Relaxed structures: Fm-3m YP(100) on P42/mnm TaO2(110)

5 cells of YP(100) on 4 of TaO2(110), with [001] along [001]; the film is strained by +0.7% and −1.3% in the plane and +0.3% along its normal. The learned potential PET-MAD placed the film on the substrate, for up to three pairs of terminations. DFT then relaxed up to 6 Å on each side of the interface, with the rest of the substrate held and the rest of the film rigid, and the same atoms of each slab alone.

The interface (64 O, 25 P, 32 Ta and 25 Y atoms), relaxed in r2SCAN+rVV10:
146
Lattice="-5.7068 0 0 -2.8534 -13.9951 0 0 0 40.32" pbc="T T F"
O -8.555 -13.992 7.052
O -5.702 -13.992 7.052
O -5.702 -6.994 7.052
O -2.848 -6.994 7.052
O -7.127 -11.917 8.185
O -4.274 -11.917 8.185
O -7.128 -9.095 8.166
O -4.274 -9.095 8.166
O -4.274 -4.92 8.185
O -1.42 -4.92 8.185
O -4.274 -2.098 8.166
O -1.421 -2.098 8.166
Ta -7.128 -7.01 8.306
Ta -4.274 -7.01 8.306
Ta -4.274 -0.012 8.306
Ta -1.421 -0.012 8.306
Ta -5.696 -10.504 8.624
Ta -2.842 -10.504 8.624
Ta -5.696 -3.507 8.624
Ta -2.842 -3.507 8.624
O -5.704 -7.006 9.794
O -2.851 -7.006 9.794
O -5.704 -0.009 9.794
O -2.851 -0.009 9.794
O -5.707 -10.494 10.471
O -2.854 -10.494 10.471
O -5.707 -3.496 10.471
O -2.854 -3.496 10.471
O -7.137 -12.491 11.873
O -4.284 -12.491 11.873
O -7.134 -8.503 11.877
O -4.28 -8.503 11.877
Ta -5.707 -6.999 11.934
Ta -2.853 -6.999 11.934
O -4.284 -5.493 11.873
O -1.43 -5.493 11.873
O -4.28 -1.505 11.877
O -1.427 -1.505 11.877
Ta -2.853 -0.001 11.934
Ta 0 -0.001 11.934
Ta -7.132 -10.497 12.014
Ta -4.278 -10.497 12.014
Ta -4.278 -3.5 12.014
Ta -1.425 -3.5 12.014
O -5.707 -10.496 13.462
O -2.853 -10.496 13.462
O -5.707 -3.499 13.462
O -2.853 -3.499 13.462
O -5.707 -6.997 13.959
O -2.853 -6.997 13.959
O -2.853 0 13.959
O 0 0 13.959
O -4.262 -12.04 15.296
O -7.131 -11.973 15.413
O -7.144 -9.038 15.433
O -4.245 -8.912 15.355
O -1.473 -5.104 15.374
O -4.241 -4.955 15.435
O -4.288 -2.023 15.439
O -1.366 -1.938 15.359
Ta -4.218 -0.016 15.438
Ta -4.383 -13.988 15.453
Ta -5.623 -10.495 15.542
Ta -2.932 -10.499 15.543
Ta -7.04 -7.052 15.482
Ta -4.362 -6.936 15.471
Ta -5.791 -3.512 15.55
Ta -2.737 -3.492 15.551
O -8.542 -13.968 16.865
O -5.77 -13.969 16.984
O -2.861 -6.98 16.972
O -5.675 -6.982 17.073
O -6.018 -10.504 17.503
O -2.545 -10.501 17.504
O -5.389 -3.507 17.524
O -3.116 -3.5 17.527
Ta -4.282 -10.453 18.307
Ta -1.397 -3.664 18.369
O -4.266 -12.421 18.535
O -4.279 -8.513 18.562
O -1.392 -1.611 18.602
O -1.387 -5.599 18.7
Ta -0.143 -0.005 18.817
Ta -2.925 -7.016 18.907
Ta -2.639 -0.01 18.955
Ta -5.583 -7.009 19.073
O -4.263 -1.336 19.091
O -7.119 -12.64 19.197
Ta -7.135 -10.696 19.301
Ta -4.249 -3.251 19.275
O -4.228 -5.485 19.412
O -7.149 -8.385 19.459
O -5.425 -10.468 19.979
O -3.136 -10.472 19.982
O -5.931 -3.545 20.025
O -2.561 -3.518 20.023
P -4.237 -13.861 21.294
P -4.3 -8.054 21.647
Y -1.395 -2.761 21.85
Y -4.278 -10.945 21.867
Y -7.107 -13.805 21.985
Y -7.142 -8.266 21.987
P -1.396 -5.596 21.972
Y -4.248 -5.359 21.998
P -7.131 -11.07 22.122
P -4.251 -2.549 22.106
P -7.115 -13.825 24.761
Y -4.263 -13.831 24.846
Y -7.124 -11.024 24.822
P -4.27 -11.028 24.759
P -7.128 -8.237 24.785
Y -4.274 -8.219 24.789
P -4.259 -5.438 24.788
Y -1.406 -5.439 24.788
Y -4.259 -2.63 24.816
P -1.405 -2.62 24.76
Y -7.118 -13.828 27.622
P -4.265 -13.828 27.622
P -7.118 -11.029 27.622
Y -4.265 -11.029 27.622
Y -7.118 -8.23 27.622
P -4.265 -8.23 27.622
Y -4.265 -5.431 27.622
P -1.412 -5.431 27.622
P -4.265 -2.632 27.622
Y -1.412 -2.632 27.622
P -7.119 -13.826 30.442
P -4.266 -11.027 30.442
P -7.119 -8.228 30.442
P -4.266 -5.429 30.442
P -1.412 -2.63 30.442
Y -4.263 -13.828 30.468
Y -7.117 -11.029 30.468
Y -4.263 -8.23 30.468
Y -1.41 -5.431 30.468
Y -4.263 -2.632 30.468
Y -7.116 -13.827 33.197
Y -4.263 -11.028 33.197
Y -7.116 -8.229 33.197
Y -4.263 -5.43 33.197
Y -1.41 -2.631 33.197
P -4.262 -13.826 33.318
P -7.115 -11.027 33.318
P -4.262 -8.228 33.318
P -1.409 -5.429 33.318
P -4.262 -2.63 33.318

The slab of P42/mnm TaO2(110) alone (64 O and 32 Ta atoms), relaxed in r2SCAN+rVV10:
96
Lattice="-5.7068 0 0 -2.8534 -13.9951 0 0 0 26.88" pbc="T T F"
O -8.555 -13.992 6.782
O -5.702 -13.992 6.782
O -5.702 -6.994 6.782
O -2.848 -6.994 6.782
O -7.127 -11.917 7.914
O -4.274 -11.917 7.914
O -7.128 -9.095 7.895
O -4.274 -9.095 7.895
O -4.274 -4.92 7.914
O -1.42 -4.92 7.914
O -4.274 -2.098 7.895
O -1.421 -2.098 7.895
Ta -7.128 -7.01 8.035
Ta -4.274 -7.01 8.035
Ta -4.274 -0.012 8.035
Ta -1.421 -0.012 8.035
Ta -5.696 -10.504 8.353
Ta -2.842 -10.504 8.353
Ta -5.696 -3.507 8.353
Ta -2.842 -3.507 8.353
O -5.704 -7.006 9.524
O -2.851 -7.006 9.524
O -5.704 -0.009 9.524
O -2.851 -0.009 9.524
O -5.707 -10.494 10.2
O -2.854 -10.494 10.2
O -5.707 -3.496 10.2
O -2.854 -3.496 10.2
O -7.137 -12.491 11.602
O -4.284 -12.491 11.602
O -7.134 -8.503 11.607
O -4.28 -8.503 11.607
O -4.284 -5.493 11.602
O -1.43 -5.493 11.602
O -4.28 -1.505 11.607
O -1.427 -1.505 11.607
Ta -7.132 -10.497 11.744
Ta -4.278 -10.497 11.744
Ta -5.707 -6.999 11.663
Ta -2.853 -6.999 11.663
Ta -4.278 -3.5 11.744
Ta -1.425 -3.5 11.744
Ta -2.853 -0.001 11.663
Ta 0 -0.001 11.663
O -5.707 -10.496 13.192
O -2.853 -10.496 13.192
O -5.707 -3.499 13.192
O -2.853 -3.499 13.192
O -5.707 -6.997 13.688
O -2.853 -6.997 13.688
O -2.853 0 13.688
O 0 0 13.688
Ta -5.584 -10.489 15.223
Ta -2.939 -10.486 15.221
O -7.123 -9.051 15.224
O -4.231 -8.904 15.248
Ta -7.044 -7.07 15.15
Ta -4.368 -6.915 15.152
O -1.482 -5.087 15.238
O -4.226 -4.946 15.222
Ta -5.794 -3.524 15.234
Ta -2.733 -3.489 15.232
Ta -4.216 -0.005 15.197
Ta -1.531 -0.005 15.179
O -7.113 -11.958 15.267
O -4.224 -12.041 15.291
O -4.294 -2.036 15.255
O -1.335 -1.953 15.271
O -2.839 -7.012 16.636
O -2.877 -13.985 16.651
O -5.721 -7.005 16.742
O -2.831 -0.013 16.749
O -5.691 -10.382 17.331
O -2.813 -10.389 17.336
O -5.626 -3.615 17.331
O -2.9 -3.568 17.33
Ta -2.957 -13.991 18.548
Ta -2.918 -6.997 18.478
Ta -5.598 -6.993 18.592
O -4.252 -12.39 18.703
Ta -1.409 -3.583 18.739
O -1.387 -1.621 18.655
Ta -2.671 0 18.654
O -7.106 -12.554 18.829
Ta -7.102 -10.559 18.8
Ta -4.246 -10.451 18.808
O -7.118 -8.369 18.888
O -1.42 -5.645 18.885
Ta -4.261 -3.379 18.854
O -4.262 -1.405 18.892
O -4.243 -5.538 18.985
O -4.245 -8.409 19.059
O -5.687 -10.483 20.037
O -2.812 -10.494 20.038
O -5.717 -3.521 20.034
O -2.803 -3.496 20.035

The strained slab of Fm-3m YP(100) alone (25 P and 25 Y atoms), relaxed in r2SCAN+rVV10:
50
Lattice="-5.7068 0 0 -2.8534 -13.9951 0 0 0 25.6" pbc="T T F"
P -4.261 -13.801 7.092
P -7.114 -11.002 7.093
P -4.261 -8.203 7.092
P -1.407 -5.404 7.093
P -4.261 -2.605 7.092
Y -7.114 -13.801 7.217
Y -4.261 -11.002 7.217
Y -7.114 -8.203 7.217
Y -4.261 -5.404 7.217
Y -1.407 -2.605 7.217
P -7.114 -13.802 9.973
Y -4.261 -13.802 9.957
Y -7.114 -11.003 9.957
P -4.261 -11.003 9.973
P -7.114 -8.204 9.973
Y -4.261 -8.204 9.957
P -4.261 -5.405 9.973
Y -1.407 -5.405 9.957
Y -4.261 -2.606 9.956
P -1.407 -2.606 9.973
Y -7.115 -13.802 12.802
P -4.261 -13.802 12.802
P -7.115 -11.003 12.802
Y -4.261 -11.003 12.802
Y -7.115 -8.204 12.802
P -4.261 -8.204 12.802
Y -4.261 -5.405 12.802
P -1.408 -5.405 12.802
P -4.261 -2.606 12.802
Y -1.408 -2.606 12.802
P -7.115 -13.8 15.622
Y -4.259 -13.802 15.648
Y -7.113 -11.002 15.648
P -4.262 -11.001 15.622
P -7.115 -8.202 15.622
Y -4.259 -8.204 15.648
P -4.262 -5.403 15.622
Y -1.406 -5.404 15.648
Y -4.259 -2.606 15.648
P -1.409 -2.604 15.622
Y -7.113 -13.801 18.376
Y -4.259 -11.002 18.376
Y -7.113 -8.203 18.376
Y -4.259 -5.404 18.376
Y -1.406 -2.605 18.376
P -4.258 -13.8 18.497
P -7.112 -11.001 18.497
P -4.258 -8.202 18.497
P -1.405 -5.403 18.497
P -4.258 -2.604 18.497
